Relaxed surfaces of TlBiCl6 (C2/m)

Miller indices refer to the conventional cell with roughly a = 12.7 Å, b = 3.9 Å, c = 10.0 Å, beta = 90.5°. A slab's termination, or an adsorbate's site, needn't be the most stable one. Unless it was free, the lattice is the bulk crystal's, which may come from another functional.

A (100) slab (3 Bi, 18 Cl and 3 Tl atoms), relaxed in r2SCAN+rVV10:
24
Lattice="3.9236 0 0 0 9.7707 0 0 0 30.2394" pbc="T T F"
Cl 0 5.372 7.237
Cl 0 8.981 7.438
Cl 1.962 2.237 7.97
Bi 1.962 4.746 9.018
Tl 1.962 9.631 9.069
Cl 1.962 7.242 10.139
Cl 0 0.508 10.699
Cl 0 4.061 10.768
Cl 1.962 5.57 13.369
Cl 1.962 9.118 13.492
Cl 0 2.383 14.025
Tl 0 0 15.12
Bi 0 4.885 15.12
Cl 0 7.388 16.214
Cl 1.962 0.653 16.747
Cl 1.962 4.201 16.87
Cl 0 5.709 19.471
Cl 0 9.263 19.54
Cl 1.962 2.528 20.1
Tl 1.962 0.14 21.17
Bi 1.962 5.025 21.221
Cl 1.962 7.534 22.269
Cl 0 0.79 22.801
Cl 0 4.398 23.003

A (20-1) slab (6 Bi, 36 Cl and 6 Tl atoms), relaxed in r2SCAN+rVV10:
48
Lattice="7.8472 0 0 1.9618 11.402 0 0 0 30.1931" pbc="T T F"
Cl 3.8 2.607 7.72
Cl 7.721 2.608 7.655
Cl 1.82 5.654 8.64
Cl 5.492 5.655 8.701
Cl 4.382 10.762 8.691
Tl 0.374 0.475 8.982
Cl 7.979 11.072 9.224
Bi 3.675 4.013 9.715
Bi 7.587 4.334 9.855
Cl 1.451 2.34 10.762
Cl 6.127 8.503 10.798
Cl 2.089 8.556 10.803
Cl 5.787 2.723 10.974
Cl 8.018 5.588 12.171
Cl 4.058 5.698 12.213
Tl 4.056 8.168 12.537
Tl 7.972 8.265 12.549
Cl 4.034 10.737 12.802
Cl 7.929 10.931 12.866
Cl 3.79 2.442 13.913
Cl 7.965 2.454 13.981
Cl 1.984 7.953 14.27
Cl 6.026 7.959 14.282
Bi 1.967 0.908 15.122
Bi 5.88 1.02 15.071
Cl 3.783 5.371 15.911
Cl 7.825 5.377 15.923
Cl 9.691 10.876 16.212
Cl 6.019 10.888 16.28
Cl 1.88 2.399 17.327
Cl 5.775 2.594 17.391
Tl 1.836 5.065 17.644
Tl 5.753 5.162 17.656
Cl 5.751 7.632 17.98
Cl 1.791 7.742 18.022
Cl 4.022 10.607 19.219
Cl 3.682 4.827 19.395
Cl 7.72 4.774 19.39
Cl 8.358 10.99 19.431
Bi 2.222 8.997 20.338
Bi 6.134 9.317 20.478
Cl 1.83 2.258 20.969
Tl 7.473 1.453 21.211
Cl 5.427 2.568 21.502
Cl 4.317 7.675 21.492
Cl 7.988 7.676 21.553
Cl 2.088 10.722 22.538
Cl 6.009 10.723 22.473

A (100) slab (4 Bi, 24 Cl and 4 Tl atoms), relaxed in r2SCAN+rVV10 with the first 10 atoms held:
32
Lattice="3.9236 0 0 0 9.7707 0 0 0 36.3593" pbc="T T F"
Tl 0 0 15.12
Bi 0 4.885 15.12
Cl 0 7.38 16.283
Cl 1.962 0.676 16.786
Cl 1.962 4.17 16.889
Cl 0 5.751 19.47
Cl 0 9.245 19.573
Cl 1.962 2.541 20.077
Tl 1.962 0.15 21.24
Bi 1.962 5.036 21.24
Cl 0 5.366 7.242
Cl 0 8.98 7.449
Cl 1.962 2.232 7.975
Bi 1.962 4.74 9.023
Tl 1.962 9.627 9.081
Cl 1.962 7.239 10.147
Cl 0 0.503 10.711
Cl 0 4.059 10.774
Cl 1.962 5.576 13.373
Cl 1.962 9.104 13.508
Cl 0 2.381 14.018
Cl 1.962 7.54 22.341
Cl 0 0.817 22.852
Cl 0 4.345 22.986
Cl 1.962 5.862 25.585
Cl 1.962 9.418 25.648
Cl 0 2.682 26.212
Tl 0 0.294 27.278
Bi 0 5.181 27.336
Cl 0 7.689 28.384
Cl 1.962 0.941 28.911
Cl 1.962 4.555 29.117
